Relaxed structures: NiSb2 with Co on 2 of 8 Ni sites and Bi on 3 of 16 Sb sites

The cell and atoms relaxed within their starting symmetry. The learned potential PET-MAD chose the sites of any additives.

The crystal (Bi3Co2Ni6Sb13), relaxed in r2SCAN:
24
Lattice="8.2811 0.0425 0.0003 -1.5771 8.0903 0 -3.3517 -4.0664 7.6626" pbc="T T T"
Ni 0.003 0.043 0.05
Sb 5.773 0.602 0.042
Sb 0.914 7.588 0.067
Co 4.141 0.035 1.916
Sb 3.128 2.346 1.913
Ni -0.864 4.013 1.916
Sb 3.611 5.821 1.887
Sb -1.847 6.383 1.95
Sb 0.263 1.724 1.973
Sb 2.467 -0.488 3.773
Co -0.01 0 3.835
Sb 5.794 0.567 3.794
Ni 3.427 4.097 3.782
Bi 0.859 4.645 3.836
Sb -2.418 3.431 3.853
Sb 5.222 -2.331 5.738
Sb -0.249 -1.705 5.724
Ni 4.129 -0.061 5.683
Sb 0.201 1.692 5.729
Bi 3.088 2.343 5.747
Ni -0.825 4.033 5.805
Sb 2.514 -0.596 7.628
Ni 0.057 -0.012 7.66
Bi -2.503 0.561 7.654
